Relaxed structures from a DFT study of Ni substituting for Co at the Σ11 (113)[1-10] symmetric tilt grain boundary in fluorite CoSi2

They can include metastable forms and reference structures, such as a clean host or a free molecule. Learned potentials proposed many of the starting structures, and made any amorphous part.

A bicrystal and its third vector (Co59NiSi120), relaxed in r2SCAN:
180
Lattice="9.3966 6.233 -0.0001 -5.638 6.233 0.0009 -0.0015 0.0021 24.1688" pbc="T T T"
Si -1.75 3.025 0.037
Si 1.755 2.993 0.039
Si 3.634 9.227 0.039
Si 0.128 9.258 0.038
Si -3.77 4.718 1.105
Si 3.746 4.717 1.104
Si 0.015 4.779 1.134
Si 1.894 11.013 1.134
Si -1.887 6.439 1.386
Si 5.631 6.439 1.384
Si 0.012 0.15 1.49
Si 1.891 6.383 1.492
Co -1.869 4.107 2.033
Co 5.647 4.106 2.033
Co 1.873 4.042 2.055
Co 3.752 10.276 2.055
Si 1.884 1.763 2.292
Si -0.001 8.029 2.288
Si 3.763 7.998 2.293
Si 7.516 8.029 2.287
Si -0.009 3.489 3.293
Si 3.771 3.487 3.277
Si 1.87 9.723 3.291
Si 5.65 9.719 3.276
Co -0.002 1.211 3.483
Co -1.874 7.439 3.457
Co 1.877 7.444 3.485
Co 5.645 7.439 3.455
Si 1.877 5.192 4.043
Si 3.756 11.425 4.048
Si -1.876 5.197 4.056
Si 5.636 5.198 4.054
Si -3.752 6.875 4.728
Si -0.004 6.89 4.745
Si 3.768 6.878 4.722
Si 7.514 6.889 4.747
Co -3.758 4.625 5.251
Co 0.001 4.632 5.268
Co 3.757 4.625 5.255
Co 1.875 10.868 5.262
Si -1.874 8.55 5.548
Si 5.641 8.553 5.548
Si -0.009 2.322 5.554
Si 1.872 8.565 5.551
Si 1.881 4.036 6.419
Si -1.884 4.056 6.444
Si 5.639 4.056 6.443
Si 3.759 10.286 6.431
Co 1.878 1.744 6.731
Co 3.756 7.977 6.729
Co -0.003 7.993 6.771
Co 7.513 7.993 6.769
Si -3.767 5.732 7.248
Si -0.018 5.746 7.241
Si 3.771 5.744 7.233
Si 7.517 5.735 7.254
Si 1.884 7.45 7.945
Si -0.001 1.185 7.952
Si -1.888 7.422 7.96
Si 5.633 7.426 7.959
Co -1.874 5.188 8.512
Ni 1.88 5.189 8.497
Co 5.622 5.187 8.513
Co 3.756 11.408 8.506
Si 1.882 2.832 8.681
Si -1.889 2.895 8.74
Si -0.011 9.129 8.743
Si 3.768 9.096 8.677
Si -3.685 4.603 9.693
Si -0.105 4.615 9.723
Si 3.87 4.592 9.749
Si 1.807 10.849 9.674
Co 0.029 2.34 9.998
Co -1.913 8.519 10.017
Co 5.613 8.521 10.014
Co 1.906 8.555 9.996
Si -0.028 0.057 10.486
Si 1.854 6.301 10.541
Si -1.883 6.155 10.618
Si 5.658 6.158 10.616
Co 1.878 4.037 10.738
Co 3.756 10.248 10.774
Si 1.871 1.553 10.961
Si 3.764 7.79 10.956
Si -0.001 7.954 10.96
Si 7.524 7.954 10.959
Co 0.063 5.651 12.012
Co 7.59 5.656 12.01
Si 0.124 3.249 12.122
Si 3.622 3.22 12.121
Co -3.827 5.595 12.059
Co 3.697 5.591 12.056
Si 2.003 9.485 12.123
Si 5.51 9.456 12.122
Si 1.86 1.467 13.222
Si 3.743 7.7 13.22
Si 0.008 7.766 13.191
Si 7.529 7.764 13.191
Si -1.877 6.042 13.473
Si 5.646 6.041 13.472
Si 1.865 6.1 13.579
Si 3.744 12.331 13.578
Co 0.005 2.209 14.14
Co -1.892 8.375 14.116
Co 1.884 8.437 14.139
Co 5.627 8.372 14.116
Si -3.762 4.449 14.374
Si -0.006 4.485 14.38
Si 3.756 4.451 14.375
Si 1.873 10.715 14.381
Si -1.895 2.763 15.362
Si 1.887 2.762 15.377
Si -0.015 8.996 15.362
Si 3.766 8.994 15.376
Co -1.889 5.043 15.54
Co 5.629 5.042 15.541
Co 1.879 5.039 15.571
Co 3.759 11.271 15.571
Si 0 1.057 16.134
Si -1.883 7.283 16.14
Si 1.879 7.291 16.136
Si 5.635 7.282 16.14
Si -3.758 5.593 16.835
Si -0.011 5.605 16.812
Si 3.76 5.593 16.835
Si 7.506 5.605 16.812
Co 1.879 1.617 17.346
Co 3.758 7.85 17.346
Co -0.004 7.856 17.335
Co 7.514 7.856 17.335
Si -1.886 3.928 17.634
Si 1.884 3.922 17.641
Si 5.631 3.928 17.635
Si 3.763 10.154 17.641
Si -0.004 2.197 18.517
Si -1.88 8.423 18.53
Si 1.875 8.43 18.518
Si 5.637 8.423 18.529
Co -0.002 4.505 18.814
Co 1.877 10.738 18.815
Co -3.758 4.488 18.855
Co 3.759 4.488 18.855
Si -3.767 6.744 19.337
Si 0.007 6.747 19.331
Si 3.751 6.744 19.337
Si 7.524 6.747 19.33
Si -1.874 5.058 20.043
Si 1.872 5.058 20.039
Si 5.643 5.058 20.043
Si 3.752 11.291 20.039
Co -0.002 1.073 20.592
Co -1.878 7.294 20.592
Co 1.877 7.306 20.593
Co 5.64 7.294 20.591
Si -0.008 3.389 20.761
Si 3.764 3.351 20.827
Si 1.871 9.622 20.762
Si 5.643 9.584 20.827
Si 1.949 1.626 21.764
Si -0.08 7.88 21.784
Si 3.828 7.858 21.764
Si 7.438 7.88 21.783
Co 1.847 3.908 22.083
Co -1.853 3.96 22.099
Co 5.664 3.96 22.099
Co 3.727 10.141 22.084
Si 1.902 6.188 22.571
Si 3.782 12.421 22.571
Si -1.892 6.328 22.693
Si 5.626 6.329 22.692
Co -0.004 2.229 22.859
Co 1.875 8.461 22.861
Si -3.766 4.527 23.042
Si 3.751 4.527 23.041
Si -0.001 4.696 23.038
Si 1.878 10.929 23.039
Co -3.834 6.827 24.096
Co 3.684 6.827 24.097
Co 0.058 6.887 24.147
Co 7.576 6.888 24.144

A bicrystal and its third vector (Co29NiSi60), relaxed in r2SCAN:
90
Lattice="7.5173 0 -0.0001 1.8793 6.233 0.0014 -0.0002 0.0056 24.1756" pbc="T T T"
Si 1.754 2.99 0.039
Si 5.767 3.02 0.039
Si 3.746 4.712 1.106
Si 7.53 4.775 1.135
Si 3.75 0.203 1.385
Si 7.528 0.146 1.491
Co 5.646 4.102 2.036
Co 1.871 4.039 2.055
Si 1.884 1.76 2.293
Si 5.636 1.791 2.289
Si 3.769 3.484 3.28
Si 7.509 3.488 3.294
Co 3.764 1.202 3.456
Co 7.516 1.208 3.483
Si 1.878 5.189 4.045
Si 5.639 5.193 4.058
Si 1.887 0.641 4.725
Si 5.634 0.654 4.744
Co 3.758 4.621 5.259
Co 7.519 4.63 5.269
Si 3.765 2.313 5.547
Si 7.51 2.323 5.55
Si 1.881 4.033 6.42
Si 5.638 4.049 6.445
Co 1.879 1.74 6.735
Co 5.637 1.755 6.773
Si 3.777 5.737 7.238
Si 7.498 5.739 7.244
Si 7.52 1.21 7.946
Si 3.755 1.189 7.962
Ni 1.881 5.185 8.499
Co 5.636 5.185 8.521
Si 1.89 2.832 8.685
Si 5.63 2.891 8.743
Si 3.869 4.593 9.746
Si 7.416 4.608 9.721
Co 3.734 2.286 10.019
Co 7.549 2.321 9.997
Si 7.496 0.063 10.54
Si 5.649 6.16 10.627
Co 1.879 4.03 10.741
Si 1.882 1.557 10.967
Si 5.643 1.719 10.964
Co 7.586 5.653 12.012
Si 3.625 3.223 12.127
Si 7.643 3.251 12.125
Co 3.695 5.593 12.058
Si 1.864 1.469 13.228
Si 5.651 1.537 13.196
Si 5.646 6.042 13.48
Si 1.868 6.103 13.585
Co 3.749 2.143 14.12
Co 7.525 2.209 14.142
Si 3.758 4.452 14.382
Si 7.515 4.485 14.387
Si 1.889 2.765 15.383
Si 5.625 2.765 15.368
Co 5.632 5.045 15.545
Co 1.882 5.042 15.575
Si 3.757 1.053 16.146
Si 7.52 1.061 16.141
Si 3.762 5.597 16.842
Si 7.509 5.608 16.819
Co 5.637 1.626 17.341
Co 1.881 1.621 17.351
Si 1.886 3.925 17.648
Si 5.633 3.931 17.641
Si 3.76 2.195 18.535
Si 7.515 2.201 18.524
Co 7.517 4.509 18.821
Co 3.761 4.493 18.862
Si 1.873 0.516 19.341
Si 5.646 0.518 19.337
Si 1.874 5.062 20.045
Si 5.645 5.062 20.05
Co 3.761 1.064 20.599
Co 7.517 1.078 20.601
Si 3.765 3.355 20.833
Si 7.511 3.393 20.767
Si 1.95 1.628 21.772
Si 5.559 1.65 21.79
Co 1.848 3.911 22.091
Co 5.665 3.962 22.106
Si 1.904 6.191 22.577
Si 3.748 0.098 22.697
Co 7.515 2.232 22.867
Si 3.753 4.53 23.048
Si 7.517 4.699 23.045
Co 1.807 0.596 24.103
Co 5.699 0.656 24.153
